Computed properties of ScCo4Sb2 (P42/mnm)

The starting structure is a guess, made by putting other elements into a structure that a learned potential had relaxed, and scaling its cell.

Method
Structure relaxed by r2SCAN in our DFT code. Also run on that structure: the hybrid HSE06 (our DFT code). Relaxed separately: PBEsol (our DFT code).

Computing times, on virtual CPUs of a shared AMD EPYC server
Method | k-points | One run
r2SCAN (our DFT code) | 5×5×9 | 1.7 min on 2 CPUs
r2SCAN (VASP) | 5×5×9 | not given
PBEsol (our DFT code) | 5×5×9 | 1.9 min on 1 CPU
r2SCAN (our DFT code, second run) | 5×5×9 | 83 s on 4 CPUs
HSE06 (our DFT code) | 5×5×9 | 2.3 min on 16 CPUs
HSEsol (our DFT code) | 5×5×9 | 2.4 min on 16 CPUs
PBEsol+DMFT (w2dynamics) | 8×6×6 | not given
One run is the wall time to compute the 14-atom cell from scratch, at fixed geometry with those k-points, plus any analysis of its bands, orbitals and charges, which differs between methods. DMFT's k-points and times are for primitive cells, which can have fewer atoms, and one run covers its bands and all the iterations of its loop.

r2SCAN tends to overstate a metal's moments. HSE06 tends to make a metal's bands too wide and its moments too large, so a GGA is often nearer to measurement. The density of states is a broadened average over interpolated bands, and can be 20% or more from the value at the Fermi level itself. Bulk ScCo4Sb2 was computed with parallel spins. At its relaxed geometry under PBEsol, one antiparallel start ends within 15 meV per magnetic atom, so the true order is left open. That test may not hold for r2SCAN, which finds much larger moments.

Structure
The crystal is tetragonal (P42/mnm). Its primitive cell in extended XYZ format, in Å:
14
Lattice="7.3062 0 0 0 7.3062 0 0 0 4.106" pbc="T T T"
Sc 0 0 0
Sc 3.653 3.653 2.053
Co 0.949 4.373 0
Co 6.357 2.933 0
Co 6.586 4.602 2.053
Co 0.72 2.704 2.053
Co 4.602 6.586 2.053
Co 2.704 0.72 2.053
Co 2.933 6.357 0
Co 4.373 0.949 0
Sb 2.107 2.107 0
Sb 5.199 5.199 0
Sb 1.546 5.761 2.053
Sb 5.761 1.546 2.053

Properties
Property | Method and value
Formation energy (eV/atom) | r2SCAN gives −0.160, PBEsol gives −0.217
Spin moment per atom (μB) | r2SCAN gives 0.88, HSE06 gives 0.98, PBEsol gives 0.43
Volume per atom (Å³) | r2SCAN gives 15.66, PBEsol gives 14.84
Bulk modulus (GPa) | PBEsol gives 143
Density of states within 0.4 eV of E_F (states/eV per atom) | r2SCAN gives 0.65, HSE06 gives 0.29, PBEsol gives 1.20

It has no band gap in r2SCAN, and the states at the Fermi level are mainly Co d. It has none in HSE06 or HSEsol either. Dynamical mean-field theory (PBEsol+DMFT in w2dynamics; U = 7.3 eV and J = 0.88 eV on Co d; a static U of 2 eV on Sb p) describes the paramagnet at 600 K. Such results depend on U and J, and some true Mott insulators stay metals. The paramagnet is a Fermi liquid. It has a mass enhancement of 1.9 and no large unscreened d moment.

Stability
At 0 K, PBEsol finds no imaginary vibration at the zone centre.